Computed properties of Zr6B3N2 (C2/m)

Zr6B3N2 was modelled from Zr6C3N2 (C2/m; itself a constructed crystal) by replacing C by B.

The geometry is from r2SCAN (VASP, 520 eV cutoff) under symmetry constraints. Values from PBEsol (VASP) and the machine-learned potential MACE-MPA-0 follow a separate relaxation.

Computing times, on virtual CPUs of a shared Intel Xeon server
Method | k-points | One run
r2SCAN (VASP) | 7×7×6 | not given
r2SCAN (GPAW) | 7×7×6 | 11 min on 8 CPUs
PBEsol (VASP) | 7×7×6 | not given
MACE-MPA-0 | n/a | under 1 s on 1 CPU
One run is the wall time to compute the 11-atom cell from scratch, at fixed geometry with those k-points, plus any analysis of its bands, orbitals and charges, which differs between methods.

The density of states is a broadened average over interpolated bands, and can be 20% or more from the value at the Fermi level itself.

The crystal is monoclinic (C2/m). Its primitive cell in JSON:
{"lattice_angstrom": [[2.936, -5.0743, 0.003], [2.936, 5.0743, 0.003], [-1.959, 0.0, 5.4747]], "species": ["B", "B", "B", "N", "N", "Zr", "Zr", "Zr", "Zr", "Zr", "Zr"], "fractional": [[0.0, 0.0, 0.0], [0.6649, 0.3351, 0.0], [0.3351, 0.6649, 0.0], [0.8325, 0.1675, 0.5], [0.1675, 0.8325, 0.5], [0.2329, 0.2329, 0.7496], [0.7671, 0.7671, 0.2504], [0.0676, 0.4171, 0.2542], [0.9324, 0.5829, 0.7458], [0.5829, 0.9324, 0.7458], [0.4171, 0.0676, 0.2542]]}

Method | Formation energy (eV/atom) | Volume per atom (Å³) | Bulk modulus (GPa) | Density of states within 0.4 eV of E_F (states/eV per atom)
r2SCAN | −1.094 | 14.83 | n/a | 0.38
PBEsol | −1.037 | 14.42 | n/a | 0.45
MACE-MPA-0 | −0.952 | 14.81 | 158 | n/a

It has no band gap in r2SCAN, and the states at the Fermi level are mainly Zr d.

At 0 K, MACE-MPA-0 finds no imaginary vibration at the zone centre.